Relaxed structures from a DFT study of S at the (10-11)[1-210] symmetric tilt grain boundary in hcp Ru

They can include metastable forms and reference structures, such as a clean host or a free molecule. Learned potentials proposed many of the starting structures, and made any amorphous part.

A slab (140 Ru and 1 S atoms), relaxed in r2SCAN with the first 20 atoms held:
141
Lattice="6.7603 -4.8633 0 6.7603 4.8633 0 0 0 39.89" pbc="T T F"
Ru 7.432 -4.081 17.035
Ru 3.376 0.782 17.035
Ru 6.08 0.782 17.035
Ru 8.784 0.782 17.035
Ru 11.488 0.782 17.035
Ru 6.08 -2.662 18.92
Ru 8.784 -2.662 18.92
Ru 2.024 -0.418 18.92
Ru 4.728 -0.418 18.92
Ru 7.432 -0.418 18.92
Ru 10.136 -0.418 18.92
Ru 12.84 -0.418 18.92
Ru 4.728 2.201 18.92
Ru 7.432 2.201 18.92
Ru 10.136 2.201 18.92
Ru 7.432 -4.086 20.806
Ru 3.376 0.777 20.806
Ru 6.08 0.777 20.806
Ru 8.784 0.777 20.806
Ru 11.488 0.777 20.806
Ru 2.019 -0.721 6.503
Ru 4.723 -0.721 6.503
Ru 7.427 -0.721 6.503
Ru 10.131 -0.721 6.503
Ru 6.075 4.142 6.503
Ru 4.722 -3.379 6.783
Ru 7.426 -3.379 6.783
Ru 3.37 1.485 6.783
Ru 6.074 1.485 6.783
Ru 8.778 1.485 6.783
Ru 3.37 -1.843 8.44
Ru 6.074 -1.844 8.44
Ru 8.778 -1.844 8.44
Ru 4.722 3.02 8.44
Ru 7.426 3.02 8.44
Ru 2.017 0.393 8.764
Ru 4.721 0.393 8.764
Ru 7.425 0.393 8.764
Ru 10.129 0.393 8.764
Ru 12.833 0.393 8.764
Ru 4.723 -2.987 10.515
Ru 7.427 -2.987 10.515
Ru 3.371 1.876 10.515
Ru 6.075 1.876 10.515
Ru 8.779 1.876 10.515
Ru 3.372 -0.743 10.854
Ru 6.076 -0.743 10.854
Ru 8.78 -0.743 10.854
Ru 11.484 -0.743 10.854
Ru 7.428 4.12 10.854
Ru 6.076 -4.11 12.553
Ru 2.02 0.753 12.552
Ru 4.724 0.753 12.553
Ru 7.428 0.753 12.552
Ru 10.132 0.753 12.553
Ru 4.725 -1.867 12.903
Ru 7.429 -1.867 12.903
Ru 10.133 -1.867 12.903
Ru 6.076 2.997 12.903
Ru 8.781 2.997 12.903
Ru 0.669 -0.381 14.626
Ru 3.373 -0.381 14.626
Ru 6.077 -0.381 14.626
Ru 8.781 -0.381 14.626
Ru 11.486 -0.381 14.626
Ru 6.078 -2.998 14.941
Ru 8.782 -2.997 14.941
Ru 4.726 1.866 14.942
Ru 7.43 1.866 14.941
Ru 10.134 1.866 14.941
Ru 4.726 -1.508 16.642
Ru 7.43 -1.508 16.642
Ru 10.134 -1.508 16.642
Ru 6.078 3.356 16.642
Ru 8.782 3.356 16.642
Ru 4.727 -1.509 21.198
Ru 7.43 -1.509 21.199
Ru 10.135 -1.509 21.199
Ru 6.078 3.354 21.198
Ru 8.783 3.354 21.198
Ru 6.079 -3 22.898
Ru 8.783 -2.999 22.897
Ru 4.727 1.863 22.898
Ru 7.43 1.863 22.897
Ru 10.135 1.863 22.897
Ru 0.67 -0.383 23.219
Ru 3.373 -0.383 23.219
Ru 6.078 -0.383 23.219
Ru 8.782 -0.383 23.218
Ru 11.486 -0.383 23.219
Ru 4.725 -1.87 24.939
Ru 7.43 -1.871 24.94
Ru 10.133 -1.871 24.94
Ru 6.078 2.993 24.94
Ru 8.782 2.992 24.938
Ru 6.076 -4.113 25.285
Ru 2.02 0.747 25.282
Ru 7.429 0.749 25.285
Ru 10.132 0.749 25.285
Ru 4.725 0.75 25.285
Ru 3.372 -0.744 26.994
Ru 6.078 -0.744 26.992
Ru 8.781 -0.742 26.996
Ru 11.484 -0.744 26.991
Ru 7.429 4.119 26.994
Ru 4.725 -2.988 27.334
Ru 7.431 -2.989 27.339
Ru 3.369 1.874 27.34
Ru 6.074 1.875 27.334
Ru 8.78 1.875 27.334
Ru 4.721 0.383 29.037
Ru 7.429 0.382 29.038
Ru 10.131 0.382 29.038
Ru 12.839 0.383 29.037
Ru 2.02 0.379 29.057
Ru 3.372 -1.862 29.385
Ru 6.082 -1.864 29.377
Ru 8.779 -1.866 29.387
Ru 4.716 2.999 29.377
Ru 7.426 3.002 29.384
Ru 4.724 -3.338 31.126
Ru 7.416 -3.349 31.145
Ru 3.38 1.514 31.145
Ru 6.072 1.525 31.125
Ru 8.778 1.518 31.124
Ru 4.742 -0.731 31.429
Ru 6.054 4.133 31.429
Ru 2.018 -0.71 31.457
Ru 7.43 -0.727 31.455
Ru 10.127 -0.727 31.455
Ru 3.371 -2.251 33.1
Ru 6.039 -2.225 33.111
Ru 8.778 -2.246 33.136
Ru 4.758 2.638 33.11
Ru 7.425 2.612 33.099
Ru 6.076 0.406 33.378
Ru 8.778 0.415 33.379
Ru 11.481 0.405 33.379
Ru 0.644 0.373 33.452
Ru 3.393 0.374 33.453
S 2.016 1.332 35.04

A slab (140 Ru and 1 S atoms), relaxed in r2SCAN with the first 20 atoms held:
141
Lattice="6.7603 -4.8633 0 6.7603 4.8633 0 0 0 39.89" pbc="T T F"
Ru 7.432 -4.081 17.035
Ru 3.376 0.782 17.035
Ru 6.08 0.782 17.035
Ru 8.784 0.782 17.035
Ru 11.488 0.782 17.035
Ru 6.08 -2.662 18.92
Ru 8.784 -2.662 18.92
Ru 2.024 -0.418 18.92
Ru 4.728 -0.418 18.92
Ru 7.432 -0.418 18.92
Ru 10.136 -0.418 18.92
Ru 12.84 -0.418 18.92
Ru 4.728 2.201 18.92
Ru 7.432 2.201 18.92
Ru 10.136 2.201 18.92
Ru 7.432 -4.086 20.806
Ru 3.376 0.777 20.806
Ru 6.08 0.777 20.806
Ru 8.784 0.777 20.806
Ru 11.488 0.777 20.806
Ru 2.026 -0.715 6.504
Ru 4.73 -0.715 6.504
Ru 7.434 -0.715 6.504
Ru 10.138 -0.715 6.504
Ru 6.082 4.148 6.504
Ru 4.729 -3.372 6.784
Ru 7.433 -3.372 6.784
Ru 3.376 1.491 6.784
Ru 6.081 1.491 6.784
Ru 8.785 1.491 6.784
Ru 3.376 -1.838 8.44
Ru 6.08 -1.838 8.44
Ru 8.784 -1.838 8.44
Ru 4.728 3.025 8.44
Ru 7.432 3.026 8.44
Ru 2.023 0.399 8.765
Ru 4.727 0.399 8.765
Ru 7.431 0.399 8.765
Ru 10.136 0.399 8.765
Ru 12.84 0.399 8.765
Ru 4.728 -2.983 10.515
Ru 7.432 -2.983 10.515
Ru 3.376 1.881 10.515
Ru 6.08 1.881 10.515
Ru 8.784 1.881 10.515
Ru 3.377 -0.739 10.854
Ru 6.081 -0.739 10.854
Ru 8.785 -0.739 10.854
Ru 11.489 -0.739 10.854
Ru 7.433 4.125 10.854
Ru 6.081 -4.107 12.553
Ru 2.025 0.756 12.553
Ru 4.729 0.756 12.553
Ru 7.433 0.756 12.553
Ru 10.137 0.756 12.553
Ru 4.728 -1.863 12.904
Ru 7.432 -1.863 12.904
Ru 10.137 -1.863 12.904
Ru 6.08 3 12.904
Ru 8.784 3 12.904
Ru 0.672 -0.379 14.626
Ru 3.376 -0.379 14.626
Ru 6.08 -0.379 14.626
Ru 8.784 -0.379 14.626
Ru 11.489 -0.379 14.626
Ru 6.08 -2.996 14.942
Ru 8.785 -2.996 14.942
Ru 4.728 1.868 14.942
Ru 7.432 1.868 14.942
Ru 10.137 1.868 14.942
Ru 4.728 -1.507 16.642
Ru 7.432 -1.507 16.642
Ru 10.136 -1.507 16.642
Ru 6.08 3.356 16.642
Ru 8.784 3.356 16.642
Ru 4.728 -1.509 21.198
Ru 7.432 -1.508 21.198
Ru 10.136 -1.509 21.198
Ru 6.08 3.354 21.198
Ru 8.784 3.354 21.198
Ru 6.081 -2.999 22.896
Ru 8.785 -2.999 22.897
Ru 4.728 1.864 22.897
Ru 7.433 1.865 22.897
Ru 10.137 1.864 22.897
Ru 0.672 -0.382 23.217
Ru 3.376 -0.382 23.217
Ru 6.08 -0.382 23.218
Ru 8.784 -0.382 23.218
Ru 11.488 -0.382 23.218
Ru 4.729 -1.869 24.939
Ru 7.432 -1.869 24.937
Ru 10.136 -1.869 24.939
Ru 6.081 2.994 24.937
Ru 8.784 2.994 24.937
Ru 6.08 -4.112 25.282
Ru 7.432 0.749 25.283
Ru 2.023 0.751 25.282
Ru 4.728 0.751 25.283
Ru 10.136 0.751 25.283
Ru 3.376 -0.742 26.99
Ru 6.08 -0.742 26.994
Ru 8.785 -0.741 26.994
Ru 11.489 -0.742 26.99
Ru 7.432 4.121 26.989
Ru 4.729 -2.986 27.336
Ru 7.433 -2.987 27.334
Ru 3.375 1.877 27.336
Ru 6.079 1.877 27.334
Ru 8.785 1.877 27.334
Ru 2.024 0.381 29.043
Ru 4.729 0.382 29.036
Ru 7.432 0.385 29.037
Ru 10.137 0.382 29.037
Ru 12.841 0.38 29.042
Ru 3.38 -1.863 29.372
Ru 6.086 -1.864 29.381
Ru 8.778 -1.864 29.381
Ru 4.724 3 29.372
Ru 7.432 3.002 29.38
Ru 7.432 -3.35 31.133
Ru 4.723 -3.331 31.128
Ru 3.379 1.532 31.128
Ru 6.076 1.522 31.118
Ru 8.787 1.521 31.117
Ru 2.038 -0.71 31.442
Ru 6.065 4.154 31.442
Ru 4.726 -0.717 31.46
Ru 7.432 -0.744 31.459
Ru 10.139 -0.716 31.46
Ru 3.367 -2.24 33.11
Ru 4.738 2.623 33.11
Ru 7.432 2.617 33.093
Ru 6.086 -2.229 33.158
Ru 8.778 -2.228 33.157
Ru 0.673 0.32 33.428
Ru 3.421 0.383 33.384
Ru 6.084 0.435 33.376
Ru 8.781 0.435 33.376
Ru 11.444 0.383 33.384
S 7.433 -2.833 34.954

A slab (139 Ru and 1 S atoms), relaxed in r2SCAN with the first 20 atoms held:
140
Lattice="6.7603 -4.8633 0 6.7603 4.8633 0 0 0 39.89" pbc="T T F"
Ru 7.432 -4.081 17.035
Ru 3.376 0.782 17.035
Ru 6.08 0.782 17.035
Ru 8.784 0.782 17.035
Ru 11.488 0.782 17.035
Ru 6.08 -2.662 18.92
Ru 8.784 -2.662 18.92
Ru 2.024 -0.418 18.92
Ru 4.728 -0.418 18.92
Ru 7.432 -0.418 18.92
Ru 10.136 -0.418 18.92
Ru 12.84 -0.418 18.92
Ru 4.728 2.201 18.92
Ru 7.432 2.201 18.92
Ru 10.136 2.201 18.92
Ru 7.432 -4.086 20.806
Ru 3.376 0.777 20.806
Ru 6.08 0.777 20.806
Ru 8.784 0.777 20.806
Ru 11.488 0.777 20.806
S 0.668 0.212 4.854
Ru 2.045 -0.744 6.442
Ru 6.056 4.118 6.443
Ru 4.728 -0.715 6.517
Ru 7.43 -0.703 6.516
Ru 10.133 -0.715 6.517
Ru 7.43 -3.365 6.759
Ru 4.691 -3.346 6.785
Ru 3.409 1.517 6.785
Ru 6.077 1.492 6.795
Ru 8.783 1.492 6.795
Ru 6.081 -1.847 8.439
Ru 8.778 -1.847 8.438
Ru 7.43 3.033 8.436
Ru 3.393 -1.851 8.465
Ru 4.705 3.012 8.465
Ru 2.031 0.394 8.75
Ru 12.828 0.394 8.75
Ru 4.723 0.404 8.77
Ru 7.429 0.398 8.771
Ru 10.135 0.404 8.769
Ru 4.733 -2.985 10.519
Ru 7.43 -2.987 10.509
Ru 3.367 1.879 10.519
Ru 6.078 1.882 10.512
Ru 8.783 1.882 10.512
Ru 7.431 4.122 10.837
Ru 3.372 -0.738 10.857
Ru 6.08 -0.739 10.856
Ru 8.782 -0.739 10.856
Ru 11.489 -0.738 10.857
Ru 6.082 -4.108 12.55
Ru 2.02 0.755 12.551
Ru 4.725 0.756 12.555
Ru 7.431 0.755 12.556
Ru 10.137 0.756 12.555
Ru 4.728 -1.865 12.904
Ru 7.431 -1.863 12.901
Ru 10.134 -1.865 12.905
Ru 6.079 2.998 12.902
Ru 8.783 2.998 12.902
Ru 0.671 -0.382 14.627
Ru 3.376 -0.379 14.625
Ru 6.08 -0.38 14.625
Ru 8.783 -0.38 14.625
Ru 11.487 -0.379 14.625
Ru 6.08 -2.997 14.942
Ru 8.783 -2.997 14.942
Ru 4.728 1.868 14.942
Ru 7.432 1.867 14.944
Ru 10.135 1.868 14.942
Ru 4.727 -1.507 16.642
Ru 7.431 -1.507 16.642
Ru 10.135 -1.507 16.642
Ru 6.08 3.357 16.641
Ru 8.783 3.357 16.641
Ru 4.727 -1.508 21.198
Ru 7.431 -1.507 21.198
Ru 10.136 -1.508 21.198
Ru 6.079 3.354 21.197
Ru 8.783 3.354 21.197
Ru 6.079 -2.996 22.895
Ru 8.785 -2.996 22.895
Ru 4.728 1.867 22.898
Ru 7.432 1.867 22.898
Ru 10.136 1.866 22.898
Ru 0.671 -0.378 23.219
Ru 3.375 -0.38 23.217
Ru 6.079 -0.379 23.217
Ru 8.783 -0.379 23.217
Ru 11.487 -0.379 23.218
Ru 4.727 -1.865 24.938
Ru 7.431 -1.865 24.938
Ru 10.134 -1.865 24.938
Ru 6.078 2.999 24.937
Ru 8.783 2.999 24.937
Ru 6.077 -4.108 25.281
Ru 2.024 0.756 25.281
Ru 4.727 0.757 25.285
Ru 7.43 0.756 25.284
Ru 10.134 0.756 25.285
Ru 3.375 -0.735 26.994
Ru 6.079 -0.736 26.991
Ru 8.783 -0.736 26.991
Ru 11.486 -0.735 26.994
Ru 7.43 4.129 26.984
Ru 4.723 -2.979 27.336
Ru 7.43 -2.985 27.336
Ru 3.378 1.884 27.336
Ru 6.08 1.886 27.331
Ru 8.78 1.886 27.331
Ru 2.023 0.397 29.031
Ru 4.73 0.383 29.037
Ru 7.43 0.389 29.036
Ru 10.131 0.383 29.037
Ru 12.837 0.397 29.031
Ru 6.085 -1.859 29.384
Ru 8.774 -1.859 29.385
Ru 3.364 -1.848 29.394
Ru 4.735 3.015 29.394
Ru 7.43 3.016 29.38
Ru 4.734 -3.344 31.112
Ru 7.429 -3.335 31.149
Ru 3.364 1.518 31.112
Ru 6.077 1.528 31.117
Ru 8.781 1.527 31.117
Ru 2.016 -0.708 31.43
Ru 7.43 -0.704 31.445
Ru 6.084 4.156 31.431
Ru 4.74 -0.728 31.462
Ru 10.12 -0.728 31.462
Ru 6.079 -2.266 33.08
Ru 8.781 -2.267 33.08
Ru 3.334 -2.196 33.096
Ru 7.43 2.588 33.102
Ru 4.764 2.669 33.097
Ru 3.395 0.418 33.383
Ru 6.051 0.42 33.365
Ru 8.808 0.419 33.365
Ru 11.467 0.42 33.383
